Relaxed structures: Fm-3m Pd(110) on Cmc21 Si2N2O(110)

9 cells of Pd(110) on 4 of Si2N2O(110), with [1-1-2] along [001]; the film is strained by +3.1% and +1.6% in the plane and −1.8% along its normal. The learned potential PET-MAD placed the film on the substrate, for up to three pairs of terminations. DFT then relaxed up to 6 Å on each side of the interface, with the rest of the substrate held and the rest of the film rigid, and the same atoms of each slab alone.

The interface (N64O32Pd81Si64), relaxed in r2SCAN+rVV10:
241
Lattice="4.8488 0 0 0 20.8696 0 0 0 43.2" pbc="T T F"
N 0.728 2.259 6.956
N 0.728 7.476 6.956
N 0.728 12.693 6.956
N 0.728 17.911 6.956
Si 2.231 2.621 7.372
Si 2.231 7.838 7.372
Si 2.231 13.056 7.372
Si 2.231 18.273 7.372
O 2.815 4.103 7.482
O 2.815 9.321 7.482
O 2.815 14.538 7.482
O 2.815 19.756 7.482
N 3.181 1.462 8.114
N 3.181 6.679 8.114
N 3.181 11.897 8.114
N 3.181 17.114 8.114
Si 0.028 1.683 8.356
Si 0.028 6.901 8.356
Si 0.028 12.118 8.356
Si 0.028 17.335 8.356
Si 2.426 0.007 8.635
Si 2.426 5.224 8.635
Si 2.426 10.442 8.635
Si 2.426 15.659 8.635
N 0.745 0.19 8.923
N 0.745 5.407 8.923
N 0.745 10.624 8.923
N 0.745 15.842 8.923
O 0.22 2.77 9.59
O 0.22 7.987 9.59
O 0.22 13.204 9.59
O 0.22 18.422 9.59
Si 4.846 4.314 10.041
Si 4.846 9.531 10.041
Si 4.846 14.749 10.041
Si 4.846 19.966 10.041
N 3.168 4.71 10.099
N 3.168 9.927 10.099
N 3.168 15.145 10.099
N 3.168 20.362 10.099
N 0.747 4.506 11.58
Si 2.42 4.879 11.643
N 0.747 9.723 11.58
Si 2.42 10.097 11.643
N 0.747 14.941 11.58
Si 2.42 15.314 11.643
N 0.747 20.158 11.58
Si 2.42 20.531 11.643
O 2.679 1.174 12.174
O 2.679 6.391 12.174
O 2.679 11.609 12.174
O 2.679 16.826 12.174
N 3.174 3.775 12.734
N 3.174 8.992 12.734
N 3.174 14.21 12.734
N 3.174 19.427 12.734
Si 4.848 4.005 13.05
Si 4.848 9.223 13.05
Si 4.848 14.44 13.05
Si 4.848 19.658 13.05
Si 2.423 2.328 13.288
Si 2.423 7.545 13.288
Si 2.423 12.763 13.288
Si 2.423 17.98 13.288
N 0.749 2.558 13.604
N 0.749 7.776 13.604
N 0.749 12.993 13.604
N 0.749 18.211 13.604
O 0.255 5.16 14.164
O 0.255 10.377 14.164
O 0.255 15.595 14.164
O 0.255 20.812 14.164
Si 4.848 1.455 14.7
Si 4.848 6.672 14.7
Si 4.848 11.89 14.7
Si 4.848 17.107 14.7
N 3.174 1.84 14.765
N 3.174 7.058 14.765
N 3.174 12.275 14.765
N 3.174 17.493 14.765
N 0.749 1.605 16.242
N 0.749 6.823 16.242
N 0.749 12.04 16.242
N 0.749 17.257 16.242
Si 2.423 1.991 16.307
Si 2.423 7.208 16.307
Si 2.423 12.426 16.307
Si 2.423 17.643 16.307
O 2.679 3.503 16.842
O 2.679 8.721 16.842
O 2.679 13.938 16.842
O 2.679 19.156 16.842
N 3.174 0.887 17.402
N 3.174 6.105 17.402
N 3.174 11.322 17.402
N 3.174 16.539 17.402
Si 4.848 1.118 17.718
Si 4.848 6.335 17.718
Si 4.848 11.553 17.718
Si 4.848 16.77 17.718
Si 2.423 4.658 17.956
Si 2.423 9.875 17.956
Si 2.423 15.093 17.956
Si 2.423 20.31 17.956
N 0.749 4.888 18.272
N 0.749 10.106 18.272
N 0.749 15.323 18.272
N 0.749 20.541 18.272
O 0.255 2.272 18.833
O 0.255 7.489 18.833
O 0.255 12.707 18.833
O 0.255 17.924 18.833
Si 0.009 3.78 19.349
N 3.191 4.154 19.411
Si 4.842 9.006 19.369
N 3.169 9.412 19.445
Si 4.826 14.222 19.36
N 3.152 14.606 19.438
Si 0.008 19.431 19.382
N 3.178 19.804 19.438
N 0.79 3.931 20.868
Si 2.456 4.342 20.946
N 0.737 9.185 20.914
N 0.7 14.404 20.902
N 0.77 19.572 20.933
Si 2.41 9.586 20.988
Si 2.37 14.824 20.968
Si 2.45 19.976 20.993
O 2.736 0.64 21.449
O 2.628 5.9 21.355
O 2.565 16.373 21.419
O 2.649 11.088 21.569
N 3.238 3.259 22.059
N 3.153 8.456 22.064
N 3.097 13.737 22.101
N 3.199 18.911 22.147
Si 0.074 3.407 22.32
Si 4.82 8.685 22.377
Si 4.789 13.919 22.37
Si 0.032 19.14 22.445
Si 2.53 1.766 22.605
Si 2.427 6.976 22.569
Si 2.333 12.273 22.658
Si 2.434 17.43 22.666
N 0.841 1.994 22.875
N 0.763 7.248 22.915
N 0.628 12.428 22.867
N 0.765 17.699 23.069
O 0.496 4.568 23.428
O 0.129 9.834 23.514
O 0.352 15.022 23.505
O 0.426 20.321 23.515
Si 4.822 6.059 23.846
N 3.165 6.261 23.892
Si 4.691 11.366 24.009
N 3.193 16.783 24.031
Si 0.146 0.978 24.108
N 3.315 1.305 24.056
Si 0.004 16.498 24.141
N 3.046 11.835 24.171
Pd 1.924 1.798 25.566
Pd 3.799 13.423 25.574
Pd 2.243 15.926 25.59
Pd 0.623 4.277 25.706
Pd 2.518 8.928 25.696
Pd 1.342 11.353 25.698
Pd 0.662 18.221 25.657
Pd 3.624 20.46 25.69
Pd 3.841 6.626 25.832
Pd 4.634 15.838 26.771
Pd 4.526 1.946 26.927
Pd 3.022 4.232 26.939
Pd 0.111 8.906 26.924
Pd 1.474 13.673 26.949
Pd 1.472 6.589 26.985
Pd 3.623 11.17 26.989
Pd 3.071 18.179 26.958
Pd 1.283 20.497 26.994
Pd 2.182 1.965 28.299
Pd 0.624 4.264 28.306
Pd 2.458 8.906 28.324
Pd 3.949 13.591 28.298
Pd 2.248 15.893 28.288
Pd 0.639 18.185 28.315
Pd 3.798 20.494 28.34
Pd 3.938 6.591 28.375
Pd 0.994 11.252 28.355
Pd 4.676 1.954 29.637
Pd 3.086 4.267 29.648
Pd 4.823 8.916 29.639
Pd 4.713 15.88 29.602
Pd 1.513 6.585 29.663
Pd 3.262 11.234 29.66
Pd 1.531 13.574 29.654
Pd 3.088 18.182 29.656
Pd 1.454 20.513 29.669
Pd 2.324 1.952 31.009
Pd 0.708 4.271 31.009
Pd 3.94 6.59 31.009
Pd 2.324 8.909 31.009
Pd 0.708 11.228 31.009
Pd 3.94 13.547 31.009
Pd 2.324 15.865 31.009
Pd 0.708 18.184 31.009
Pd 3.94 20.503 31.009
Pd 4.75 1.952 32.326
Pd 3.134 4.271 32.326
Pd 1.518 6.59 32.326
Pd 4.75 8.909 32.326
Pd 3.134 11.228 32.326
Pd 1.518 13.547 32.326
Pd 4.75 15.866 32.326
Pd 3.134 18.184 32.326
Pd 1.518 20.503 32.326
Pd 2.329 1.949 33.664
Pd 0.713 4.268 33.664
Pd 3.946 6.586 33.664
Pd 2.329 8.905 33.664
Pd 0.713 11.224 33.664
Pd 3.946 13.543 33.664
Pd 2.329 15.862 33.664
Pd 0.713 18.181 33.664
Pd 3.946 20.499 33.664
Pd 4.755 1.952 35.062
Pd 3.138 4.271 35.062
Pd 1.522 6.59 35.062
Pd 4.755 8.909 35.062
Pd 3.138 11.227 35.062
Pd 1.522 13.546 35.062
Pd 4.755 15.865 35.062
Pd 3.138 18.184 35.062
Pd 1.522 20.503 35.062
Pd 2.33 1.955 36.277
Pd 0.714 4.274 36.277
Pd 3.947 6.593 36.277
Pd 2.33 8.912 36.277
Pd 0.714 11.231 36.277
Pd 3.947 13.55 36.277
Pd 2.33 15.868 36.277
Pd 0.714 18.187 36.277
Pd 3.947 20.506 36.277

The strained slab of Fm-3m Pd(110) alone (Pd81), relaxed in r2SCAN+rVV10:
81
Lattice="4.8488 0 0 0 20.8696 0 0 0 24" pbc="T T F"
Pd 2.329 1.966 6.746
Pd 0.713 4.285 6.746
Pd 3.945 6.604 6.746
Pd 2.329 8.922 6.746
Pd 0.713 11.241 6.746
Pd 3.945 13.56 6.746
Pd 2.329 15.879 6.746
Pd 0.713 18.198 6.746
Pd 3.945 20.517 6.746
Pd 4.753 1.966 7.918
Pd 3.137 4.285 7.918
Pd 1.52 6.604 7.918
Pd 4.753 8.922 7.918
Pd 3.137 11.241 7.918
Pd 1.52 13.56 7.918
Pd 4.753 15.879 7.918
Pd 3.137 18.198 7.918
Pd 1.52 20.517 7.918
Pd 2.327 1.966 9.347
Pd 0.711 4.285 9.347
Pd 3.944 6.604 9.347
Pd 2.327 8.923 9.347
Pd 0.711 11.241 9.347
Pd 3.944 13.56 9.347
Pd 2.327 15.879 9.347
Pd 0.711 18.198 9.347
Pd 3.944 20.517 9.347
Pd 4.751 1.966 10.658
Pd 3.135 4.285 10.658
Pd 1.519 6.604 10.658
Pd 4.751 8.922 10.658
Pd 3.135 11.241 10.658
Pd 1.519 13.56 10.658
Pd 4.751 15.879 10.658
Pd 3.135 18.198 10.658
Pd 1.519 20.517 10.658
Pd 2.327 1.966 12.011
Pd 0.711 4.284 12.011
Pd 3.943 6.603 12.011
Pd 2.327 8.922 12.011
Pd 0.711 11.241 12.011
Pd 3.943 13.56 12.011
Pd 2.327 15.879 12.011
Pd 0.711 18.198 12.011
Pd 3.943 20.516 12.011
Pd 4.753 1.966 13.328
Pd 3.137 4.284 13.328
Pd 1.521 6.603 13.328
Pd 4.753 8.922 13.328
Pd 3.137 11.241 13.328
Pd 1.521 13.56 13.328
Pd 4.753 15.879 13.328
Pd 3.137 18.198 13.328
Pd 1.521 20.516 13.328
Pd 2.333 1.962 14.666
Pd 0.716 4.281 14.666
Pd 3.949 6.599 14.666
Pd 2.333 8.918 14.666
Pd 0.716 11.237 14.666
Pd 3.949 13.556 14.666
Pd 2.333 15.875 14.666
Pd 0.716 18.194 14.666
Pd 3.949 20.513 14.666
Pd 4.758 1.965 16.064
Pd 3.141 4.284 16.064
Pd 1.525 6.603 16.064
Pd 4.758 8.922 16.064
Pd 3.141 11.241 16.064
Pd 1.525 13.56 16.064
Pd 4.758 15.878 16.064
Pd 3.141 18.197 16.064
Pd 1.525 20.516 16.064
Pd 2.333 1.969 17.279
Pd 0.717 4.287 17.279
Pd 3.95 6.606 17.279
Pd 2.333 8.925 17.279
Pd 0.717 11.244 17.279
Pd 3.95 13.563 17.279
Pd 2.333 15.882 17.279
Pd 0.717 18.201 17.279
Pd 3.95 20.519 17.279
